Relaxed structures: Fd-3m C(110) on Fd-3m Ge(110)

8 cells of C(110) on 3 of Ge(110), with [001] along [1-1-2]; the film is strained by −2.6% and −2.6% in the plane and +0.4% along its normal. The learned potential PET-MAD placed the film on the substrate, for up to three pairs of terminations. DFT then relaxed up to 6 Å on each side of the interface, with the rest of the substrate held and the rest of the film rigid, and the same atoms of each slab alone.

The strained slab of Fd-3m C(110) alone (C176H16), relaxed in r2SCAN+rVV10:
192
Lattice="4.0008 5.658 0 -8.0016 5.658 0 0 0 26.88" pbc="T T F"
C -0.105 1.901 6.765
C -1.505 2.045 6.767
C -2.108 3.316 6.766
C -3.509 3.458 6.765
C -4.107 4.731 6.764
C 1.895 4.733 6.767
C -5.506 4.874 6.763
C 0.495 4.876 6.767
C -6.105 6.147 6.765
C -0.107 6.148 6.768
C -7.505 6.286 6.764
C -1.508 6.287 6.767
C -2.106 7.562 6.766
C -3.506 7.705 6.766
C -4.107 8.977 6.766
C -5.508 9.117 6.767
C 0.457 2.707 7.858
C -1.541 4.121 7.859
C -0.075 4.074 7.859
C -3.546 5.535 7.859
C -2.08 5.486 7.859
C 2.459 5.536 7.861
C -4.076 6.903 7.858
C 1.926 6.903 7.862
C -5.542 6.95 7.861
C 0.459 6.951 7.862
C -6.079 8.316 7.859
C -0.078 8.316 7.859
C -1.545 8.367 7.86
C -2.075 9.735 7.859
C -3.541 9.78 7.86
C -4.076 11.146 7.859
C -0.058 1.974 9.148
C -3.558 3.388 9.15
C -2.06 3.39 9.149
C -4.059 4.8 9.15
C 1.941 4.801 9.15
C -6.062 6.217 9.149
C -1.559 6.216 9.148
C -3.558 7.633 9.149
C -2.058 7.629 9.15
C -5.558 9.046 9.149
C -4.059 9.046 9.149
C -1.557 1.978 9.152
C -5.558 4.805 9.151
C 0.442 4.805 9.15
C -7.561 6.219 9.15
C -0.06 6.217 9.15
C 0.441 2.679 10.409
C -1.559 4.094 10.409
C -0.057 4.096 10.409
C -3.559 5.508 10.409
C -2.057 5.511 10.409
C 2.442 5.508 10.409
C -5.56 6.923 10.409
C -4.058 6.925 10.409
C 0.442 6.923 10.409
C 1.944 6.925 10.409
C -6.058 8.34 10.409
C -1.559 8.337 10.409
C -0.057 8.34 10.409
C -3.559 9.752 10.409
C -2.057 9.754 10.409
C -4.058 11.169 10.409
C -1.559 1.972 11.673
C -0.057 1.974 11.673
C -3.559 3.387 11.673
C -2.057 3.389 11.673
C -5.56 4.801 11.673
C -4.058 4.803 11.673
C 0.442 4.801 11.673
C 1.944 4.803 11.673
C -7.56 6.216 11.673
C -6.058 6.218 11.673
C -1.559 6.216 11.673
C -0.057 6.218 11.673
C -3.559 7.63 11.673
C -2.057 7.632 11.673
C -5.56 9.045 11.673
C -4.058 9.047 11.673
C 0.441 2.679 12.936
C -1.559 4.094 12.936
C -0.057 4.096 12.936
C -3.559 5.508 12.936
C -2.057 5.511 12.936
C 2.442 5.508 12.936
C -5.56 6.923 12.936
C -4.058 6.925 12.936
C 0.442 6.923 12.936
C 1.944 6.925 12.936
C -6.058 8.34 12.936
C -1.559 8.337 12.936
C -0.057 8.34 12.936
C -3.559 9.752 12.936
C -2.057 9.754 12.936
C -4.058 11.169 12.936
C -1.559 1.972 14.2
C -0.057 1.974 14.2
C -3.559 3.387 14.2
C -2.057 3.389 14.2
C -5.56 4.801 14.2
C -4.058 4.803 14.2
C 0.442 4.801 14.2
C 1.944 4.803 14.2
C -7.56 6.216 14.2
C -6.058 6.218 14.2
C -1.559 6.216 14.2
C -0.057 6.218 14.2
C -3.559 7.63 14.2
C -2.057 7.632 14.2
C -5.56 9.045 14.2
C -4.058 9.047 14.2
C 0.441 2.679 15.463
C -1.559 4.094 15.463
C -0.057 4.096 15.463
C -3.559 5.508 15.463
C -2.057 5.511 15.463
C 2.442 5.508 15.463
C -5.56 6.923 15.463
C -4.058 6.925 15.463
C 0.442 6.923 15.463
C 1.944 6.925 15.463
C -6.058 8.34 15.463
C -1.559 8.337 15.463
C -0.057 8.34 15.463
C -3.559 9.752 15.463
C -2.057 9.754 15.463
C -4.058 11.169 15.463
C -1.559 1.972 16.722
C -0.057 1.975 16.722
C -3.559 3.386 16.722
C -2.057 3.389 16.722
C -5.56 4.801 16.722
C -4.057 4.804 16.722
C 0.441 4.801 16.722
C 1.944 4.804 16.722
C -7.56 6.215 16.722
C -6.058 6.218 16.722
C -1.559 6.215 16.722
C -0.056 6.218 16.722
C -3.559 7.63 16.722
C -2.057 7.633 16.722
C -5.56 9.044 16.722
C -4.057 9.047 16.722
C 0.442 2.681 17.983
C -1.558 4.095 17.983
C -0.057 4.096 17.983
C -3.558 5.51 17.983
C -2.057 5.51 17.983
C 2.443 5.51 17.983
C -5.559 6.924 17.983
C -4.058 6.925 17.983
C 0.442 6.924 17.983
C 1.943 6.925 17.983
C -6.058 8.339 17.983
C -1.558 8.339 17.983
C -0.057 8.339 17.983
C -3.558 9.753 17.983
C -2.057 9.754 17.983
C -4.058 11.168 17.983
C -1.552 1.983 19.224
C -0.063 1.967 19.224
C -3.552 3.397 19.224
C -2.063 3.381 19.224
C -5.552 4.812 19.224
C -4.064 4.796 19.224
C 0.449 4.812 19.224
C 1.938 4.796 19.224
C -7.553 6.226 19.224
C -6.064 6.21 19.224
C -1.552 6.226 19.224
C -0.063 6.21 19.224
C -3.552 7.641 19.224
C -2.063 7.625 19.224
C -4.064 9.039 19.224
C -5.552 9.055 19.224
H -1.902 1.488 20.128
H 0.291 2.463 20.126
H -3.902 2.902 20.128
H -1.71 3.877 20.126
H -5.903 4.316 20.128
H 0.099 4.316 20.128
H -3.71 5.292 20.126
H 2.291 5.292 20.126
H -7.903 5.731 20.128
H -1.902 5.731 20.128
H -5.71 6.706 20.126
H 0.291 6.706 20.126
H -3.902 7.145 20.128
H -1.71 8.121 20.126
H -5.902 8.56 20.128
H -3.71 9.535 20.126
